Relaxed structures from a DFT study of EtNH2 adsorbed on bare Si(100), with buckled dimers (p(2×2))

They can include metastable forms and reference structures, such as a clean host or a free molecule. Learned potentials proposed many of the starting structures, and made any amorphous part.

A slab (C2H23NSi56), relaxed in r2SCAN+rVV10 with the first 32 atoms held:
82
Lattice="10.8715 0 0 0 10.8715 0 0 0 30" pbc="T T F"
H 0.814 0.797 5.007
H 6.227 0.815 5
H 1.92 1.904 5.007
H 7.338 1.927 5
H 3.515 3.532 5.007
H 8.969 3.509 5
H 4.622 4.638 5.007
H 10.08 4.62 5
H 6.25 6.233 5.007
H 0.791 6.251 5
H 7.356 7.339 5.007
H 1.903 7.362 5
H 3.533 8.945 5
H 8.951 8.968 5.007
H 4.644 10.056 5
H 10.057 10.074 5.007
Si 0 0 5.929
Si 5.436 0 5.929
Si 2.718 2.718 5.929
Si 8.154 2.718 5.929
Si 0 5.436 5.929
Si 5.436 5.436 5.929
Si 2.718 8.154 5.929
Si 8.154 8.154 5.929
Si 4.077 1.359 7.287
Si 9.513 1.359 7.287
Si 1.359 4.077 7.287
Si 6.795 4.077 7.287
Si 4.077 6.795 7.287
Si 9.513 6.795 7.287
Si 1.359 9.513 7.287
Si 6.795 9.513 7.287
Si 8.144 0.01 8.646
Si 5.479 2.676 8.646
Si 10.826 2.762 8.643
Si 2.708 5.447 8.644
Si 8.163 5.423 8.643
Si 0.049 8.106 8.64
Si 5.393 8.199 8.643
Si 2.732 10.862 8.643
Si 1.338 1.377 9.9
Si 4.096 4.061 9.91
Si 6.778 6.817 9.902
Si 9.539 9.487 9.898
Si 6.813 1.341 10.101
Si 9.488 4.094 10.098
Si 1.382 6.773 10.1
Si 4.061 9.538 10.098
Si 0.001 0.002 11.218
Si 2.707 2.725 11.231
Si 5.432 5.447 11.234
Si 8.153 8.153 11.22
Si 5.443 -0.001 11.513
Si 8.154 2.712 11.513
Si 10.859 5.439 11.499
Si 2.717 8.166 11.5
Si 9.655 1.312 12.731
Si 6.844 9.372 12.735
Si 4.065 1.508 12.756
Si 1.332 3.93 12.762
Si 6.647 4.088 12.76
Si 4.226 6.823 12.764
Si 9.522 6.956 12.757
Si 1.199 9.504 12.756
Si 2.003 0.688 13.479
Si 3.38 4.775 13.48
Si 7.467 6.151 13.483
Si 8.78 10.25 13.756
Si 0.422 2.252 14.194
Si 4.946 3.208 14.181
Si 5.903 7.732 14.198
Si 10.447 8.581 14.234
H 6.369 0.578 15.112
H 7.615 1.818 15.174
N 8.285 10.749 15.552
C 7.233 0.929 15.679
H 9.137 0.181 16.028
H 7.982 9.896 16.026
C 6.879 1.207 17.122
H 6.111 1.98 17.159
H 6.486 0.313 17.611
H 7.745 1.564 17.683

A slab (C2H23NSi56), relaxed in r2SCAN+rVV10 with the first 32 atoms held:
82
Lattice="10.8715 0 0 0 10.8715 0 0 0 30" pbc="T T F"
H 0.814 0.797 5.007
H 6.227 0.815 5
H 1.92 1.904 5.007
H 7.338 1.927 5
H 3.515 3.532 5.007
H 8.969 3.509 5
H 4.622 4.638 5.007
H 10.08 4.62 5
H 6.25 6.233 5.007
H 0.791 6.251 5
H 7.356 7.339 5.007
H 1.903 7.362 5
H 3.533 8.945 5
H 8.951 8.968 5.007
H 4.644 10.056 5
H 10.057 10.074 5.007
Si 0 0 5.929
Si 5.436 0 5.929
Si 2.718 2.718 5.929
Si 8.154 2.718 5.929
Si 0 5.436 5.929
Si 5.436 5.436 5.929
Si 2.718 8.154 5.929
Si 8.154 8.154 5.929
Si 4.077 1.359 7.287
Si 9.513 1.359 7.287
Si 1.359 4.077 7.287
Si 6.795 4.077 7.287
Si 4.077 6.795 7.287
Si 9.513 6.795 7.287
Si 1.359 9.513 7.287
Si 6.795 9.513 7.287
Si 8.142 0.014 8.644
Si 5.486 2.672 8.639
Si 10.825 2.762 8.644
Si 2.709 5.446 8.644
Si 8.161 5.426 8.646
Si 0.046 8.112 8.641
Si 5.393 8.196 8.646
Si 2.73 10.854 8.643
Si 1.339 1.372 9.895
Si 4.108 4.056 9.896
Si 6.768 6.809 9.914
Si 9.534 9.496 9.899
Si 6.818 1.341 10.101
Si 9.482 4.094 10.101
Si 1.38 6.779 10.094
Si 4.061 9.534 10.103
Si 10.865 0.007 11.232
Si 2.726 2.705 11.196
Si 5.425 5.44 11.242
Si 8.158 8.157 11.22
Si 5.435 0.013 11.509
Si 8.137 2.726 11.523
Si -0.001 5.434 11.489
Si 2.722 8.152 11.508
Si 1.408 3.932 12.677
Si 9.507 6.936 12.745
Si 9.662 1.374 12.778
Si 4.082 1.53 12.761
Si 6.61 4.066 12.789
Si 4.21 6.765 12.755
Si 6.81 9.379 12.753
Si 1.212 9.516 12.754
Si 2.028 0.709 13.47
Si 7.442 6.123 13.476
Si 8.867 10.178 13.518
Si 3.287 4.845 13.765
Si 0.48 2.31 14.172
Si 5.887 7.711 14.172
Si 10.441 8.578 14.21
Si 4.957 3.169 14.269
H 1.807 6.102 15.255
N 2.477 5.353 15.45
H 1.909 4.553 15.747
H 3.957 6.627 16.197
C 3.378 5.778 16.566
H 4.073 4.953 16.729
H 1.894 6.944 17.622
C 2.589 6.123 17.809
H 2.021 5.263 18.17
H 3.269 6.433 18.603

A slab (C2H23NSi56), relaxed in r2SCAN+rVV10 with the first 32 atoms held:
82
Lattice="10.8715 0 0 0 10.8715 0 0 0 30" pbc="T T F"
H 0.814 0.797 5.007
H 6.227 0.815 5
H 1.92 1.904 5.007
H 7.338 1.927 5
H 3.515 3.532 5.007
H 8.969 3.509 5
H 4.622 4.638 5.007
H 10.08 4.62 5
H 6.25 6.233 5.007
H 0.791 6.251 5
H 7.356 7.339 5.007
H 1.903 7.362 5
H 3.533 8.945 5
H 8.951 8.968 5.007
H 4.644 10.056 5
H 10.057 10.074 5.007
Si 0 0 5.929
Si 5.436 0 5.929
Si 2.718 2.718 5.929
Si 8.154 2.718 5.929
Si 0 5.436 5.929
Si 5.436 5.436 5.929
Si 2.718 8.154 5.929
Si 8.154 8.154 5.929
Si 4.077 1.359 7.287
Si 9.513 1.359 7.287
Si 1.359 4.077 7.287
Si 6.795 4.077 7.287
Si 4.077 6.795 7.287
Si 9.513 6.795 7.287
Si 1.359 9.513 7.287
Si 6.795 9.513 7.287
Si 8.144 0.012 8.643
Si 5.485 2.672 8.64
Si 10.827 2.764 8.642
Si 2.71 5.446 8.646
Si 8.161 5.429 8.645
Si 0.047 8.112 8.645
Si 5.389 8.197 8.643
Si 2.728 10.855 8.643
Si 1.341 1.377 9.895
Si 4.105 4.055 9.9
Si 6.763 6.809 9.909
Si 9.535 9.497 9.904
Si 6.819 1.338 10.098
Si 9.492 4.102 10.094
Si 1.383 6.778 10.1
Si 4.052 9.526 10.101
Si 10.867 0.013 11.234
Si 2.72 2.712 11.205
Si 5.422 5.441 11.242
Si 8.148 8.159 11.219
Si 5.426 0.003 11.495
Si 8.15 2.732 11.502
Si 0.006 5.435 11.5
Si 2.722 8.145 11.524
Si 4.086 1.518 12.749
Si 1.414 3.938 12.706
Si 9.503 6.941 12.741
Si 6.784 9.369 12.746
Si 9.666 1.394 12.768
Si 6.63 4.064 12.763
Si 4.216 6.756 12.778
Si 1.208 9.52 12.76
Si 2.033 0.709 13.473
Si 7.446 6.119 13.47
Si 8.826 10.213 13.475
Si 3.319 4.817 13.785
Si 0.48 2.306 14.184
Si 4.998 3.144 14.233
Si 5.895 7.699 14.191
Si 10.379 8.633 14.175
H 1.028 6.252 15.067
H 3.005 7.796 15.276
N 2.676 5.068 15.6
H 2.219 4.17 15.793
C 1.716 6.176 15.913
H 3.483 5.114 16.224
C 2.443 7.476 16.156
H 1.718 8.254 16.392
H 1.134 5.879 16.788
H 3.144 7.39 16.99
